Relaxed crystal structures

HgAl2TeSe3 (P1), relaxed in r2SCAN+rVV10:
{"group": "P1", "cell": {"a": 5.915, "b": 5.852, "c": 6.909, "alpha": 63.88, "beta": 65.01, "gamma": 88.65}, "sites": [["Hg", "1a", 0, 0, 0], ["Al", "1a", 0.5193, 0.5167, -0.0156], ["Al", "1a", 0.7371, 0.2565, 0.5043], ["Te", "1a", 0.1471, 0.1099, 0.2845], ["Se", "1a", 0.597, 0.6065, 0.2609], ["Se", "1a", 0.4099, 0.8757, 0.7192], ["Se", "1a", 0.8688, 0.4107, 0.7183]]}

AgAl5Te2Se6 (P2), relaxed in r2SCAN+rVV10:
{"group": "P2", "cell": {"a": 5.764, "b": 10.952, "c": 5.769, "beta": 88.75}, "sites": [["Ag", "1a", 0, 0, 0], ["Al", "1d", 0.5, -0.0039, 0.5], ["Al", "1a", 0, 0.4751, 0], ["Al", "1d", 0.5, 0.4732, 0.5], ["Al", "1c", 0.5, 0.2225, 0], ["Al", "1b", 0, 0.7672, 0.5], ["Te", "2e", 0.7355, 0.6213, 0.7671], ["Se", "2e", 0.2579, 0.1288, 0.2776], ["Se", "2e", 0.7294, 0.8614, 0.26], ["Se", "2e", 0.2464, 0.348, 0.753]]}

AgAl5Te2Se6 (C2), relaxed in r2SCAN+rVV10:
{"group": "C2", "cell": {"a": 8.218, "b": 11.137, "c": 7.989, "beta": 90.91}, "sites": [["Ag", "2a", 0, 0, 0], ["Al", "2b", 0, 0.4847, 0.5], ["Al", "2a", 0, 0.5095, 0], ["Al", "2b", 0, 0.9669, 0.5], ["Al", "4c", 0.2654, 0.2484, 0.7621], ["Te", "4c", 0.7582, 0.1223, 0.519], ["Se", "4c", 0.2639, 0.1307, 0.0074], ["Se", "4c", -0.014, 0.8516, 0.2549], ["Se", "4c", 0.5081, 0.8657, 0.7592]]}

KAlSiTeSe3 (P1), relaxed in r2SCAN+rVV10:
{"group": "P1", "cell": {"a": 6.497, "b": 6.676, "c": 6.164, "alpha": 62.41, "beta": 64.08, "gamma": 77.96}, "sites": [["K", "1a", 0, 0, 0.25], ["Al", "1a", 0.4959, 0.4879, 0.2612], ["Si", "1a", 0.4995, 0.4901, 0.7464], ["Te", "1a", 0.4959, 0.8291, 0.8226], ["Se", "1a", 0.5008, 0.1945, 0.1363], ["Se", "1a", 0.8051, 0.4857, 0.3751], ["Se", "1a", 0.1908, 0.4828, 0.6642]]}

NaAlSiTeSe3 (P1), relaxed in r2SCAN+rVV10:
{"group": "P1", "cell": {"a": 6.28, "b": 6.554, "c": 6.165, "alpha": 61.96, "beta": 61.41, "gamma": 81.51}, "sites": [["Na", "1a", 0.02, 0.02, 0.24], ["Al", "1a", 0.5142, 0.5135, 0.3164], ["Si", "1a", 0.5147, 0.5177, 0.8039], ["Te", "1a", 0.5468, 0.8669, 0.8584], ["Se", "1a", 0.4891, 0.2117, 0.2097], ["Se", "1a", 0.8399, 0.5295, 0.4076], ["Se", "1a", 0.1889, 0.4971, 0.7419]]}

KNaAl2Si2Te2Se6 (P1), relaxed in r2SCAN+rVV10:
{"group": "P1", "cell": {"a": 8.091, "b": 8.176, "c": 6.164, "alpha": 89.03, "beta": 90.99, "gamma": 88.21}, "sites": [["K", "1a", 0, 0, 0.24], ["Na", "1a", 0.5049, 0.5117, 0.7104], ["Al", "1a", 0.4929, 0.9983, 0.7536], ["Al", "1a", 0.9939, 0.4967, 0.2494], ["Si", "1a", 0.4955, 0.998, 0.2405], ["Si", "1a", 0.9964, 0.4967, 0.7387], ["Te", "1a", 0.6593, 0.1771, 0.4869], ["Te", "1a", 0.1804, 0.6563, 0.9821], ["Se", "1a", 0.3512, 0.8428, 0.4843], ["Se", "1a", 0.8359, 0.3572, 0.979], ["Se", "1a", 0.653, 0.8394, 0.0156], ["Se", "1a", 0.1523, 0.3375, 0.5133], ["Se", "1a", 0.3322, 0.1522, 0.0046], ["Se", "1a", 0.8345, 0.6533, 0.5026]]}

NaAlSiTeSe2S (P1), relaxed in r2SCAN+rVV10:
{"group": "P1", "cell": {"a": 6.355, "b": 6.573, "c": 6.056, "alpha": 61.98, "beta": 61.83, "gamma": 84.87}, "sites": [["Na", "1a", 0.02, 0.02, 0.24], ["Al", "1a", 0.4647, 0.5428, 0.2717], ["Si", "1a", 0.4614, 0.55, 0.7671], ["Te", "1a", 0.5112, 0.9064, 0.8026], ["S", "1a", 0.4313, 0.2679, 0.1592], ["Se", "1a", 0.7849, 0.567, 0.3647], ["Se", "1a", 0.1379, 0.5068, 0.7126]]}

NaAlSiTeSe2S (P1), relaxed in r2SCAN+rVV10:
{"group": "P1", "cell": {"a": 6.199, "b": 6.546, "c": 6.09, "alpha": 62.16, "beta": 61.71, "gamma": 83.36}, "sites": [["Na", "1a", 0.02, 0.02, 0.24], ["Al", "1a", 0.5088, 0.5315, 0.3335], ["Si", "1a", 0.5077, 0.5373, 0.8145], ["Te", "1a", 0.554, 0.8873, 0.8654], ["Se", "1a", 0.4779, 0.2305, 0.2258], ["S", "1a", 0.8105, 0.5517, 0.4349], ["Se", "1a", 0.1735, 0.5101, 0.7613]]}

NaAlSiTeSe2S (P1), relaxed in r2SCAN+rVV10:
{"group": "P1", "cell": {"a": 6.181, "b": 6.541, "c": 12.2, "alpha": 62.32, "beta": 61.21, "gamma": 82.08}, "sites": [["Na", "1a", 0.02, 0.02, 0.12], ["Na", "1a", 0.0284, 0.046, 0.6198], ["Al", "1a", 0.5297, 0.5227, 0.1795], ["Al", "1a", 0.5305, 0.5255, 0.6726], ["Si", "1a", 0.5332, 0.5283, 0.4132], ["Si", "1a", 0.5293, 0.5272, 0.9205], ["Te", "1a", 0.5707, 0.8776, 0.4407], ["Te", "1a", 0.5652, 0.8763, 0.9486], ["Se", "1a", 0.495, 0.2219, 0.1266], ["Se", "1a", 0.506, 0.2233, 0.6179], ["Se", "1a", 0.8606, 0.5415, 0.7189], ["Se", "1a", 0.1995, 0.5081, 0.8884], ["S", "1a", 0.8402, 0.5398, 0.2246], ["S", "1a", 0.2225, 0.5044, 0.3856]]}

Na2Al2Si2Te2Se5S (P1), relaxed in r2SCAN+rVV10:
{"group": "P1", "cell": {"a": 6.225, "b": 6.544, "c": 12.262, "alpha": 62.2, "beta": 61.42, "gamma": 81.65}, "sites": [["Na", "1a", 0.02, 0.02, 0.12], ["Na", "1a", 0.0168, 0.0335, 0.6132], ["Al", "1a", 0.5224, 0.5092, 0.167], ["Al", "1a", 0.5199, 0.5108, 0.6639], ["Si", "1a", 0.5239, 0.5106, 0.4065], ["Si", "1a", 0.5223, 0.5156, 0.9084], ["Te", "1a", 0.5521, 0.8612, 0.4342], ["Te", "1a", 0.5557, 0.8631, 0.9376], ["Se", "1a", 0.4935, 0.209, 0.1124], ["Se", "1a", 0.4949, 0.2067, 0.6111], ["Se", "1a", 0.8495, 0.5291, 0.7083], ["Se", "1a", 0.1936, 0.4965, 0.877], ["Se", "1a", 0.8559, 0.5225, 0.2095], ["S", "1a", 0.2216, 0.4884, 0.3734]]}

Na2Al2Si2Te2Se5S (P-1), relaxed in r2SCAN+rVV10:
{"group": "P-1", "cell": {"a": 7.603, "b": 7.415, "c": 14.195, "alpha": 82.47, "beta": 99.46, "gamma": 92.27}, "sites": [["Na", "2i", 0.8716, 0.2273, 0.3677], ["Na", "2i", 0.2245, 0.8475, 0.1241], ["Al", "2i", 0.0649, 0.7928, 0.3362], ["Al", "2i", 0.7904, 0.0622, 0.1511], ["Si", "2i", 0.5916, 0.7834, 0.3459], ["Si", "2i", 0.7811, 0.5739, 0.143], ["Te", "2i", 0.5349, 0.5251, 0.2449], ["Te", "2i", 0.3642, 0.7409, 0.4551], ["Se", "2i", 0.5509, 0.0465, 0.2442], ["Se", "2i", 0.0463, 0.5409, 0.2438], ["Se", "2i", 0.8576, 0.778, 0.4472], ["Se", "2i", 0.7675, 0.8394, 0.0405], ["Se", "2i", 0.7373, 0.347, 0.0476], ["S", "2i", 0.0592, 0.0591, 0.2425]]}

Na2Al2Si2Te2Se5S (P1), relaxed in r2SCAN+rVV10:
{"group": "P1", "cell": {"a": 6.3, "b": 6.549, "c": 12.307, "alpha": 61.56, "beta": 60.79, "gamma": 82.01}, "sites": [["Na", "1a", 0.02, 0.02, 0.12], ["Na", "1a", -0.0424, 0.0587, 0.6079], ["Al", "1a", 0.482, 0.5374, 0.1495], ["Al", "1a", 0.4734, 0.542, 0.66], ["Si", "1a", 0.4754, 0.5422, 0.3898], ["Si", "1a", 0.4781, 0.5377, 0.9048], ["Te", "1a", 0.5091, 0.8846, 0.4235], ["Te", "1a", 0.4288, 0.1978, 0.618], ["Se", "1a", 0.4546, 0.2251, 0.1056], ["Se", "1a", 0.5111, 0.8519, 0.9334], ["Se", "1a", 0.8033, 0.5582, 0.7013], ["Se", "1a", 0.1492, 0.513, 0.8787], ["Se", "1a", 0.8092, 0.5598, 0.1908], ["S", "1a", 0.178, 0.5251, 0.3543]]}
